Relaxed structures from a DFT study of an adatom of Pd on free-standing monolayer h-BN

They can include metastable forms and reference structures, such as a clean host or a free molecule. Learned potentials proposed many of the starting structures, and made any amorphous part.

A slab (B144N144Pd), relaxed in r2SCAN+rVV10:
289
Lattice="29.9931 0 0 -14.9966 25.9748 0 0 0 16" pbc="T T F"
B 9.999 0 6.933
B 12.498 0 6.915
B 14.997 0 6.903
B 17.496 0 6.904
B 19.994 0 6.918
B 22.493 0 6.936
N 9.999 1.443 6.933
N 12.498 1.443 6.916
N 14.997 1.443 6.904
N 17.496 1.443 6.905
N 19.995 1.443 6.918
N 22.494 1.443 6.937
B 8.749 2.165 6.942
B 11.248 2.165 6.924
B 13.747 2.165 6.908
B 16.246 2.165 6.903
B 18.745 2.165 6.91
B 21.244 2.165 6.927
B 23.743 2.165 6.945
N 8.749 3.608 6.938
N 11.248 3.608 6.921
N 13.747 3.608 6.906
N 16.246 3.608 6.901
N 18.745 3.608 6.908
N 21.244 3.608 6.924
N 23.743 3.608 6.941
B 7.499 4.33 6.941
B 9.998 4.33 6.927
B 12.498 4.329 6.911
B 14.997 4.329 6.901
B 17.496 4.329 6.902
B 19.995 4.329 6.914
B 22.494 4.33 6.93
B 24.993 4.33 6.944
N -2.5 5.774 6.942
N 0 5.775 6.943
N 2.5 5.775 6.943
N 5 5.774 6.94
N 7.499 5.773 6.933
N 9.998 5.773 6.921
N 12.497 5.772 6.907
N 14.997 5.772 6.899
N 17.496 5.772 6.899
N 19.995 5.772 6.909
N 22.494 5.773 6.923
N 24.993 5.773 6.935
B -3.75 6.495 6.934
B -1.25 6.496 6.938
B 1.25 6.496 6.938
B 3.75 6.496 6.936
B 6.249 6.495 6.932
B 8.749 6.494 6.923
B 11.248 6.494 6.911
B 13.747 6.494 6.901
B 16.246 6.494 6.897
B 18.745 6.494 6.902
B 21.245 6.494 6.913
B 23.744 6.494 6.925
N -3.75 7.938 6.924
N -1.25 7.939 6.928
N 1.25 7.939 6.928
N 3.749 7.939 6.927
N 6.249 7.938 6.922
N 8.748 7.937 6.915
N 11.248 7.937 6.906
N 13.747 7.937 6.898
N 16.246 7.937 6.895
N 18.745 7.937 6.898
N 21.245 7.937 6.907
N 23.744 7.937 6.916
B -4.999 8.659 6.916
B -2.5 8.659 6.921
B 0 8.66 6.923
B 2.5 8.66 6.923
B 4.999 8.659 6.92
B 7.499 8.659 6.914
B 9.998 8.659 6.907
B 12.497 8.658 6.9
B 14.997 8.658 6.896
B 17.496 8.658 6.896
B 19.995 8.658 6.901
B 22.494 8.659 6.908
N -4.999 10.102 6.906
N -2.5 10.102 6.91
N 0 10.103 6.912
N 2.499 10.103 6.912
N 4.999 10.102 6.91
N 7.498 10.102 6.906
N 9.998 10.102 6.902
N 12.497 10.101 6.899
N 14.997 10.101 6.897
N 17.496 10.101 6.897
N 19.995 10.101 6.899
N 22.495 10.102 6.902
B -6.249 10.823 6.902
B -3.749 10.823 6.904
B -1.25 10.824 6.905
B 1.25 10.824 6.906
B 3.749 10.824 6.905
B 6.249 10.823 6.904
B 8.748 10.823 6.902
B 11.247 10.823 6.901
B 13.747 10.823 6.9
B 16.246 10.823 6.899
B 18.746 10.823 6.899
B 21.245 10.823 6.9
N -6.249 12.266 6.898
N -3.749 12.266 6.896
N -1.25 12.267 6.895
N 1.25 12.267 6.895
N 3.749 12.267 6.895
N 6.248 12.266 6.897
N 8.748 12.266 6.899
N 11.247 12.266 6.902
N 13.747 12.266 6.904
N 16.246 12.265 6.905
N 18.746 12.266 6.904
N 21.245 12.266 6.901
B -7.498 12.987 6.9
B -4.999 12.987 6.895
B -2.5 12.988 6.892
B 0 12.988 6.89
B 2.499 12.988 6.891
B 4.999 12.988 6.893
B 7.498 12.987 6.897
B 9.998 12.987 6.902
B 12.497 12.987 6.906
B 14.996 12.987 6.909
B 17.496 12.987 6.909
B 19.995 12.987 6.905
N -7.498 14.43 6.903
N -4.999 14.43 6.894
N -2.499 14.431 6.886
N 0 14.431 6.883
N 2.499 14.431 6.884
N 4.999 14.431 6.889
N 7.498 14.43 6.897
N 9.997 14.43 6.906
N 12.497 14.43 6.914
N 14.996 14.43 6.919
N 17.496 14.43 6.919
N 19.996 14.43 6.913
B -8.748 15.151 6.912
B -6.248 15.152 6.901
B -3.749 15.152 6.89
B -1.25 15.152 6.883
B 1.25 15.152 6.881
B 3.749 15.152 6.885
B 6.248 15.152 6.893
B 8.748 15.152 6.904
B 11.247 15.151 6.914
B 13.747 15.151 6.922
B 16.246 15.151 6.925
B 18.746 15.151 6.921
N -8.747 16.594 6.92
N -6.248 16.594 6.906
N -3.749 16.595 6.892
N -1.25 16.595 6.882
N 1.25 16.595 6.879
N 3.749 16.595 6.884
N 6.248 16.595 6.895
N 8.747 16.594 6.909
N 11.247 16.594 6.922
N 13.746 16.594 6.932
N 16.246 16.594 6.936
N 18.746 16.594 6.931
B -9.997 17.315 6.931
B -7.498 17.316 6.917
B -4.998 17.316 6.902
B -2.499 17.316 6.888
B 0 17.317 6.88
B 2.499 17.317 6.881
B 4.998 17.316 6.891
B 7.498 17.316 6.906
B 9.997 17.316 6.92
B 12.496 17.315 6.932
B 14.996 17.315 6.941
B 17.496 17.315 6.94
N -9.996 18.758 6.939
N -7.497 18.758 6.925
N -4.998 18.759 6.908
N -2.499 18.759 6.892
N 0 18.759 6.882
N 2.499 18.759 6.884
N 4.998 18.759 6.896
N 7.497 18.759 6.913
N 9.996 18.758 6.928
N 12.496 18.758 6.941
B -8.747 19.48 6.936
B -6.248 19.48 6.921
B -3.748 19.481 6.903
B -1.249 19.481 6.888
B 1.25 19.481 6.884
B 3.749 19.481 6.892
B 6.248 19.481 6.908
B 8.747 19.48 6.924
B 11.246 19.48 6.938
N -8.746 20.922 6.943
N -6.247 20.923 6.927
N -3.748 20.924 6.909
N -1.249 20.924 6.893
N 1.25 20.924 6.888
N 3.749 20.924 6.897
N 6.247 20.924 6.914
N 8.746 20.923 6.931
N 11.245 20.922 6.945
B -7.496 21.645 6.938
B -4.998 21.645 6.921
B -2.499 21.645 6.903
B 0 21.646 6.892
B 2.499 21.646 6.894
B 4.998 21.645 6.908
B 7.497 21.645 6.926
B 9.996 21.645 6.941
N -7.496 23.088 6.944
N -4.997 23.088 6.927
N -2.499 23.088 6.908
N 0 23.089 6.896
N 2.499 23.089 6.898
N 4.998 23.088 6.912
N 7.496 23.088 6.931
N 9.995 23.088 6.946
B -6.247 23.81 6.937
B -3.748 23.81 6.919
B -1.249 23.81 6.903
B 1.25 23.81 6.898
B 3.749 23.81 6.906
B 6.247 23.81 6.923
B 8.746 23.81 6.941
N -6.246 25.253 6.941
N -3.748 25.253 6.923
N -1.249 25.253 6.906
N 1.25 25.253 6.901
N 3.748 25.253 6.909
N 6.247 25.253 6.926
N 8.746 25.253 6.944
B 5.004 0 6.981
B 7.501 0 6.952
B 24.991 0 6.955
B 27.489 0 6.982
N 5.001 1.444 6.979
N 7.5 1.444 6.953
N 24.992 1.443 6.956
N 27.491 1.444 6.981
N -0.003 1.453 7.001
N 2.502 1.453 7
B -1.252 2.169 6.981
B 1.25 2.17 6.987
B 3.751 2.169 6.98
B 6.25 2.165 6.962
B 26.243 2.165 6.964
N -1.251 3.612 6.962
N 1.25 3.612 6.962
N 3.751 3.612 6.961
N 6.25 3.609 6.952
N 26.243 3.609 6.955
B -2.501 4.332 6.953
B -0.001 4.332 6.956
B 2.5 4.332 6.955
B 5 4.332 6.951
N 14.996 18.758 6.953
N 17.496 18.758 6.952
B -11.246 19.479 6.951
B 13.745 19.479 6.952
B 16.246 19.48 6.962
N -11.245 20.921 6.962
N 13.744 20.921 6.962
N 16.246 20.922 6.98
B -12.495 21.641 6.981
B -9.995 21.643 6.956
B 12.495 21.643 6.957
B 14.994 21.641 6.981
N -12.49 23.082 7.001
N -9.994 23.086 6.963
N 12.493 23.086 6.964
N 14.99 23.082 7.001
B -11.242 23.807 6.988
B -8.745 23.809 6.956
B 11.244 23.809 6.958
B 13.742 23.807 6.989
N -13.747 25.253 7.002
N -11.238 25.251 7.001
N -8.744 25.253 6.962
N 11.243 25.253 6.964
N 13.737 25.251 7.002
B 2.514 0.009 7.058
B 29.979 0.008 7.06
B 16.246 23.793 7.058
Pd -13.751 25.258 9.121

A slab (B81N81Pd, charge -1, net moment 1 μB), relaxed in r2SCAN+rVV10:
163
Lattice="22.4948 0 0 -11.2474 19.4811 0 0 0 16" pbc="T T F"
B 9.997 -0.001 6.726
B 12.497 -0.001 6.713
B 14.997 -0.001 6.72
B 17.497 -0.001 6.75
N 9.999 1.442 6.731
N 12.497 1.442 6.717
N 14.995 1.442 6.725
B 11.247 2.163 6.725
B 13.748 2.163 6.722
B 16.249 2.163 6.744
N 11.247 3.607 6.728
N 13.747 3.607 6.726
N 16.246 3.607 6.747
B 9.995 4.327 6.741
B 12.497 4.328 6.727
B 14.999 4.327 6.736
N 9.997 5.772 6.74
N 12.497 5.772 6.729
N 14.997 5.772 6.737
B 11.246 6.492 6.733
B 13.748 6.493 6.732
B 16.25 6.492 6.747
N 8.747 7.937 6.742
N 11.247 7.937 6.732
N 13.747 7.937 6.731
N 16.247 7.937 6.74
B -4.996 8.657 6.744
B 7.495 8.657 6.745
B 9.996 8.658 6.736
B 12.497 8.658 6.732
B 14.998 8.658 6.735
N -4.998 10.102 6.736
N -2.499 10.103 6.738
N 0 10.104 6.739
N 2.499 10.104 6.739
N 4.999 10.103 6.737
N 7.498 10.102 6.735
N 9.997 10.101 6.733
N 12.497 10.101 6.733
N 14.997 10.101 6.734
B -6.247 10.823 6.735
B -3.748 10.823 6.734
B -1.249 10.823 6.733
B 1.25 10.823 6.732
B 3.748 10.823 6.732
B 6.247 10.823 6.732
B 8.747 10.823 6.734
B 11.247 10.824 6.736
B 13.747 10.824 6.737
N -6.248 12.266 6.736
N -3.748 12.266 6.728
N -1.249 12.267 6.72
N 1.25 12.267 6.717
N 3.749 12.267 6.718
N 6.248 12.266 6.724
N 8.747 12.266 6.733
N 11.247 12.266 6.742
N 13.747 12.266 6.743
B -7.498 12.99 6.746
B -4.998 12.989 6.734
B -2.499 12.988 6.722
B 0 12.987 6.715
B 2.499 12.987 6.714
B 4.998 12.988 6.719
B 7.498 12.988 6.729
B 9.997 12.99 6.743
N -4.997 14.43 6.738
N -2.498 14.43 6.72
N 0 14.431 6.708
N 2.499 14.431 6.706
N 4.998 14.43 6.714
N 7.497 14.43 6.732
B -3.749 15.153 6.732
B -1.25 15.152 6.714
B 1.25 15.152 6.706
B 3.749 15.152 6.709
B 6.248 15.153 6.725
B 8.748 15.155 6.749
N -3.747 16.594 6.737
N -1.248 16.594 6.714
N 1.25 16.594 6.704
N 3.748 16.594 6.709
N 6.246 16.594 6.729
B -2.5 17.316 6.729
B 0 17.316 6.71
B 2.499 17.316 6.707
B 4.999 17.316 6.722
N -2.497 18.758 6.735
N 0.001 18.759 6.713
N 2.499 18.759 6.71
N 4.996 18.758 6.727
B 4.997 0.001 6.811
B 7.497 -0.001 6.759
B 19.997 0.001 6.802
N 5.005 1.44 6.822
N 7.501 1.441 6.766
N 17.493 1.441 6.757
N 19.989 1.44 6.813
B 6.244 2.162 6.8
B 8.746 2.163 6.751
B 18.75 2.162 6.79
N 6.249 3.607 6.803
N 8.748 3.607 6.754
N 18.745 3.607 6.794
B -2.489 4.323 6.825
B 4.989 4.323 6.833
B 7.493 4.326 6.776
B 17.502 4.326 6.769
N -2.499 5.773 6.799
N -0.001 5.779 6.821
N 2.5 5.779 6.824
N 4.999 5.773 6.805
N 7.498 5.772 6.768
N 17.496 5.772 6.763
B -3.744 6.49 6.773
B -1.245 6.491 6.798
B 1.25 6.492 6.812
B 3.745 6.491 6.802
B 6.243 6.49 6.778
B 8.744 6.492 6.75
N -3.749 7.937 6.755
N -1.25 7.94 6.768
N 1.25 7.942 6.776
N 3.749 7.94 6.77
N 6.248 7.937 6.758
B -2.497 8.657 6.755
B 0.001 8.657 6.762
B 2.498 8.657 6.763
B 4.996 8.657 6.756
B 12.497 12.991 6.751
N -7.497 14.431 6.758
N 9.997 14.431 6.753
N 12.497 14.431 6.768
B -8.748 15.158 6.777
B -6.248 15.155 6.755
B 11.248 15.158 6.774
N -8.747 16.595 6.802
N -6.246 16.593 6.769
N 8.745 16.593 6.761
N 11.246 16.595 6.799
B -9.998 17.328 6.829
B -7.498 17.321 6.8
B -4.999 17.318 6.761
B 7.498 17.318 6.752
B 9.998 17.321 6.794
N -7.493 18.755 6.822
N -4.994 18.757 6.773
N 7.494 18.757 6.764
N 9.992 18.755 6.815
B -0.002 0.01 6.881
B 2.502 0.01 6.886
N -0.016 1.434 6.925
N 2.515 1.434 6.931
B -1.243 2.157 6.88
B 3.742 2.157 6.887
N -1.251 3.608 6.871
N 1.25 3.626 6.933
N 3.75 3.608 6.879
B 0.01 4.326 6.885
B 2.489 4.326 6.888
N -9.998 18.758 6.874
B 1.249 2.164 7.223
Pd 1.228 2.148 9.296

A slab (B81N81Pd, charge -1, net moment 1 μB), relaxed in rev-vdW-DF2:
163
Lattice="22.5838 0 0 -11.2919 19.5581 0 0 0 16" pbc="T T F"
N 0 1.449 6.903
B 2.509 0 7.082
B 5.018 -0.001 7.082
B 7.527 -0.001 7.087
B 10.037 -0.001 7.088
B 12.547 -0.001 7.088
B 15.057 -0.001 7.086
B 17.566 -0.001 7.081
B 20.075 0 7.084
N 2.52 1.444 7.088
N 5.023 1.446 7.089
N 7.53 1.447 7.093
N 10.038 1.448 7.093
N 12.546 1.448 7.093
N 15.054 1.448 7.092
N 17.561 1.447 7.089
N 20.064 1.444 7.092
B 3.757 2.168 7.098
B 6.27 2.171 7.096
B 8.781 2.172 7.097
B 11.292 2.172 7.097
B 13.803 2.172 7.096
B 16.314 2.171 7.096
B 18.826 2.168 7.1
N -1.256 3.633 7.091
N 1.256 3.634 7.09
N 3.764 3.622 7.106
N 6.274 3.621 7.102
N 8.783 3.621 7.102
N 11.292 3.621 7.102
N 13.801 3.621 7.102
N 16.31 3.621 7.103
N 18.819 3.622 7.106
B -2.502 4.343 7.1
B 0 4.346 7.083
B 2.501 4.343 7.098
B 5.012 4.342 7.106
B 7.524 4.344 7.105
B 10.036 4.345 7.104
B 12.548 4.345 7.104
B 15.059 4.344 7.105
B 17.572 4.342 7.106
N -2.51 5.8 7.09
N 0 5.803 7.072
N 2.509 5.8 7.089
N 5.018 5.796 7.103
N 7.528 5.795 7.106
N 10.037 5.795 7.107
N 12.547 5.795 7.107
N 15.056 5.795 7.106
N 17.565 5.796 7.103
B -3.76 6.518 7.096
B -1.253 6.519 7.082
B 1.253 6.519 7.082
B 3.76 6.518 7.096
B 6.269 6.517 7.104
B 8.78 6.518 7.107
B 11.292 6.519 7.108
B 13.803 6.518 7.108
B 16.314 6.517 7.104
N -3.764 7.971 7.092
N -1.255 7.973 7.081
N 1.255 7.973 7.081
N 3.764 7.971 7.092
N 6.273 7.969 7.101
N 8.782 7.968 7.107
N 11.292 7.968 7.109
N 13.801 7.968 7.107
N 16.311 7.969 7.101
B -5.017 8.692 7.096
B -2.508 8.692 7.086
B 0 8.693 7.08
B 2.508 8.693 7.086
B 5.017 8.692 7.096
B 7.526 8.692 7.104
B 10.036 8.693 7.108
B 12.547 8.693 7.108
B 15.058 8.692 7.104
N -5.018 10.142 7.093
N -2.509 10.144 7.084
N 0 10.144 7.079
N 2.509 10.144 7.084
N 5.018 10.142 7.092
N 7.527 10.142 7.101
N 10.037 10.142 7.107
N 12.547 10.142 7.107
N 15.056 10.142 7.101
B -6.272 10.866 7.096
B -3.763 10.866 7.088
B -1.254 10.866 7.081
B 1.254 10.866 7.081
B 3.763 10.866 7.087
B 6.272 10.866 7.096
B 8.782 10.867 7.104
B 11.292 10.868 7.107
B 13.802 10.867 7.104
N -6.272 12.314 7.093
N -3.763 12.315 7.085
N -1.254 12.316 7.079
N 1.254 12.316 7.079
N 3.763 12.315 7.084
N 6.272 12.314 7.092
N 8.782 12.315 7.101
N 11.292 12.315 7.106
N 13.802 12.315 7.102
B -7.527 13.041 7.096
B -5.018 13.039 7.088
B -2.509 13.039 7.081
B 0 13.039 7.079
B 2.509 13.039 7.081
B 5.018 13.039 7.087
B 7.527 13.041 7.096
B 10.037 13.043 7.105
B 12.547 13.043 7.105
N -7.526 14.487 7.092
N -5.016 14.487 7.085
N -2.508 14.487 7.08
N 0 14.488 7.078
N 2.508 14.487 7.079
N 5.016 14.487 7.083
N 7.526 14.486 7.092
N 10.036 14.488 7.103
N 12.547 14.488 7.103
B -8.782 15.216 7.097
B -6.273 15.213 7.087
B -3.763 15.212 7.082
B -1.254 15.212 7.079
B 1.255 15.212 7.079
B 3.764 15.212 7.081
B 6.273 15.213 7.086
B 8.782 15.216 7.096
B 11.292 15.22 7.107
N -8.779 16.658 7.09
N -6.269 16.658 7.081
N -3.761 16.659 7.08
N -1.254 16.66 7.08
N 1.254 16.66 7.079
N 3.761 16.659 7.079
N 6.269 16.658 7.081
N 8.778 16.658 7.089
N 11.292 16.66 7.106
B -10.036 17.393 7.099
B -7.527 17.387 7.082
B -5.018 17.385 7.081
B -2.509 17.385 7.082
B 0 17.385 7.082
B 2.509 17.385 7.081
B 5.019 17.385 7.08
B 7.528 17.387 7.082
B 10.036 17.393 7.099
N -10.028 18.827 7.088
N -7.521 18.83 7.072
N -5.014 18.831 7.082
N -2.507 18.832 7.085
N 0 18.833 7.085
N 2.508 18.832 7.084
N 5.015 18.832 7.08
N 7.521 18.83 7.071
N 10.028 18.827 7.09
B 0 0.009 7.155
B -1.247 2.169 7.154
B 1.247 2.169 7.156
Pd 0.005 1.444 9.097

A slab (B144N144Pd, charge -1, net moment 1 μB), relaxed in r2SCAN+rVV10:
289
Lattice="29.9931 0 0 -14.9966 25.9748 0 0 0 16" pbc="T T F"
N -0.001 1.443 6.911
B 2.499 0 7.122
B 4.998 -0.001 7.124
B 7.498 -0.001 7.128
B 9.997 -0.001 7.128
B 12.497 -0.001 7.128
B 14.997 -0.001 7.128
B 17.496 -0.001 7.128
B 19.996 -0.001 7.128
B 22.496 -0.001 7.127
B 24.996 -0.001 7.123
B 27.494 0 7.123
N 2.511 1.438 7.124
N 5.004 1.44 7.129
N 7.501 1.441 7.131
N 9.999 1.442 7.13
N 12.498 1.442 7.129
N 14.997 1.442 7.129
N 17.495 1.442 7.129
N 19.994 1.442 7.13
N 22.492 1.441 7.13
N 24.989 1.441 7.129
N 27.483 1.438 7.128
B 3.742 2.159 7.136
B 6.244 2.161 7.135
B 8.746 2.163 7.133
B 11.246 2.163 7.131
B 13.746 2.164 7.13
B 16.247 2.164 7.13
B 18.747 2.164 7.13
B 21.247 2.163 7.132
B 23.749 2.162 7.134
B 26.251 2.159 7.138
N -1.251 3.62 7.126
N 1.251 3.62 7.125
N 3.75 3.608 7.144
N 6.249 3.607 7.139
N 8.748 3.607 7.135
N 11.248 3.607 7.132
N 13.747 3.607 7.13
N 16.246 3.607 7.13
N 18.745 3.607 7.131
N 21.245 3.607 7.135
N 23.744 3.607 7.14
N 26.243 3.608 7.144
B -2.491 4.326 7.138
B 0 4.329 7.122
B 2.491 4.326 7.136
B 4.991 4.324 7.143
B 7.493 4.326 7.138
B 9.995 4.327 7.134
B 12.496 4.328 7.131
B 14.997 4.328 7.13
B 17.497 4.328 7.131
B 19.998 4.327 7.134
B 22.5 4.326 7.138
B 25.002 4.325 7.143
N -2.5 5.778 7.129
N 0 5.781 7.112
N 2.5 5.778 7.128
N 4.998 5.773 7.139
N 7.498 5.772 7.138
N 9.997 5.772 7.134
N 12.497 5.772 7.131
N 14.997 5.772 7.131
N 17.496 5.772 7.131
N 19.996 5.772 7.134
N 22.495 5.772 7.138
N 24.995 5.773 7.139
B -3.745 6.492 7.134
B -1.248 6.493 7.122
B 1.248 6.493 7.122
B 3.745 6.492 7.134
B 6.244 6.491 7.138
B 8.744 6.492 7.136
B 11.245 6.492 7.133
B 13.746 6.493 7.131
B 16.247 6.493 7.131
B 18.748 6.492 7.132
B 21.249 6.492 7.136
B 23.749 6.491 7.138
N -3.749 7.94 7.13
N -1.25 7.943 7.123
N 1.25 7.943 7.123
N 3.749 7.94 7.13
N 6.248 7.938 7.134
N 8.747 7.937 7.134
N 11.247 7.937 7.132
N 13.747 7.937 7.131
N 16.246 7.937 7.131
N 18.746 7.937 7.132
N 21.246 7.937 7.134
N 23.745 7.938 7.135
B -4.996 8.657 7.132
B -2.498 8.658 7.127
B 0 8.659 7.123
B 2.498 8.658 7.127
B 4.996 8.657 7.132
B 7.495 8.657 7.134
B 9.995 8.657 7.133
B 12.496 8.658 7.131
B 14.997 8.658 7.131
B 17.497 8.658 7.131
B 19.998 8.657 7.133
B 22.498 8.657 7.134
N -4.999 10.103 7.13
N -2.499 10.105 7.126
N 0 10.106 7.124
N 2.499 10.105 7.126
N 4.999 10.104 7.13
N 7.498 10.102 7.131
N 9.997 10.101 7.131
N 12.497 10.101 7.131
N 14.997 10.101 7.131
N 17.496 10.101 7.131
N 19.996 10.101 7.131
N 22.495 10.102 7.131
B -6.247 10.823 7.13
B -3.748 10.823 7.128
B -1.249 10.824 7.125
B 1.249 10.824 7.125
B 3.748 10.823 7.128
B 6.247 10.823 7.13
B 8.746 10.822 7.131
B 11.246 10.823 7.131
B 13.746 10.823 7.131
B 16.247 10.823 7.131
B 18.747 10.823 7.131
B 21.247 10.822 7.131
N -6.248 12.267 7.129
N -3.749 12.268 7.127
N -1.25 12.269 7.125
N 1.25 12.269 7.125
N 3.749 12.268 7.127
N 6.248 12.267 7.129
N 8.747 12.266 7.13
N 11.247 12.266 7.13
N 13.747 12.266 7.131
N 16.246 12.266 7.131
N 18.746 12.266 7.13
N 21.246 12.266 7.13
B -7.497 12.988 7.129
B -4.998 12.988 7.128
B -2.499 12.988 7.126
B 0 12.988 7.125
B 2.499 12.988 7.126
B 4.998 12.988 7.128
B 7.497 12.988 7.129
B 9.997 12.988 7.13
B 12.497 12.989 7.131
B 14.997 12.989 7.132
B 17.496 12.989 7.131
B 19.996 12.988 7.13
N -7.498 14.431 7.128
N -4.998 14.432 7.127
N -2.499 14.432 7.125
N 0 14.433 7.125
N 2.499 14.432 7.125
N 4.998 14.432 7.127
N 7.498 14.431 7.128
N 9.997 14.431 7.13
N 12.497 14.431 7.132
N 14.997 14.431 7.133
N 17.496 14.431 7.132
N 19.996 14.431 7.13
B -8.747 15.153 7.129
B -6.248 15.152 7.128
B -3.749 15.152 7.126
B -1.25 15.153 7.125
B 1.25 15.153 7.125
B 3.749 15.152 7.126
B 6.248 15.152 7.128
B 8.747 15.153 7.129
B 11.247 15.154 7.131
B 13.747 15.155 7.133
B 16.246 15.155 7.133
B 18.746 15.154 7.131
N -8.747 16.595 7.129
N -6.247 16.595 7.127
N -3.748 16.596 7.126
N -1.249 16.596 7.125
N 1.249 16.596 7.125
N 3.748 16.596 7.126
N 6.247 16.595 7.127
N 8.747 16.595 7.129
N 11.247 16.595 7.132
N 13.747 16.596 7.135
N 16.247 16.596 7.135
N 18.747 16.595 7.132
B -9.997 17.318 7.131
B -7.498 17.317 7.128
B -4.998 17.317 7.126
B -2.499 17.317 7.126
B 0 17.317 7.125
B 2.499 17.317 7.126
B 4.998 17.317 7.126
B 7.498 17.317 7.128
B 9.997 17.318 7.131
B 12.497 17.32 7.135
B 14.997 17.321 7.137
B 17.496 17.32 7.135
N -9.996 18.759 7.131
N -7.496 18.759 7.127
N -4.997 18.759 7.126
N -2.499 18.759 7.125
N 0 18.76 7.125
N 2.499 18.759 7.125
N 4.997 18.759 7.126
N 7.496 18.759 7.127
N 9.996 18.759 7.13
N 12.496 18.76 7.136
N 14.997 18.76 7.139
N 17.497 18.76 7.136
B -11.247 19.484 7.134
B -8.747 19.482 7.129
B -6.248 19.481 7.126
B -3.749 19.481 7.126
B -1.249 19.481 7.125
B 1.249 19.481 7.125
B 3.749 19.481 7.126
B 6.248 19.481 7.126
B 8.747 19.482 7.128
B 11.247 19.484 7.133
B 13.747 19.487 7.139
B 16.246 19.487 7.139
N -11.244 20.923 7.132
N -8.744 20.922 7.128
N -6.246 20.923 7.126
N -3.747 20.923 7.125
N -1.249 20.923 7.125
N 1.249 20.923 7.125
N 3.747 20.923 7.125
N 6.246 20.923 7.125
N 8.745 20.922 7.127
N 11.244 20.923 7.131
N 13.746 20.924 7.141
N 16.247 20.924 7.14
B -9.997 21.647 7.129
B -7.497 21.646 7.126
B -4.998 21.645 7.126
B -2.499 21.645 7.126
B 0 21.645 7.126
B 2.499 21.645 7.126
B 4.998 21.645 7.125
B 7.497 21.646 7.125
B 9.997 21.647 7.128
B -12.497 21.651 7.136
B 12.497 21.65 7.135
B 14.997 21.655 7.144
N -12.492 23.086 7.13
N -9.992 23.085 7.124
N -7.494 23.086 7.125
N -4.996 23.087 7.126
N -2.498 23.088 7.126
N 0 23.088 7.126
N 2.498 23.088 7.126
N 4.996 23.087 7.125
N 7.494 23.086 7.124
N 9.993 23.086 7.123
N 12.492 23.086 7.13
N 14.996 23.088 7.144
B -13.745 23.82 7.138
B -11.247 23.812 7.124
B -8.747 23.81 7.125
B -6.248 23.809 7.126
B -3.749 23.809 7.125
B -1.25 23.81 7.127
B 1.25 23.81 7.127
B 3.749 23.81 7.127
B 6.248 23.809 7.125
B 8.748 23.81 7.123
B 11.247 23.812 7.123
B 13.745 23.819 7.138
N -13.737 25.246 7.124
N -11.239 25.249 7.113
N 11.24 25.249 7.113
N 13.737 25.246 7.126
N -8.742 25.25 7.124
N -6.245 25.251 7.127
N -3.747 25.252 7.126
N -1.249 25.252 7.127
N 1.249 25.252 7.127
N 3.747 25.252 7.128
N 6.245 25.251 7.126
N 8.743 25.251 7.123
B 0 0.012 7.189
B -1.24 2.159 7.19
B 1.239 2.158 7.192
Pd 0.005 1.443 9.089
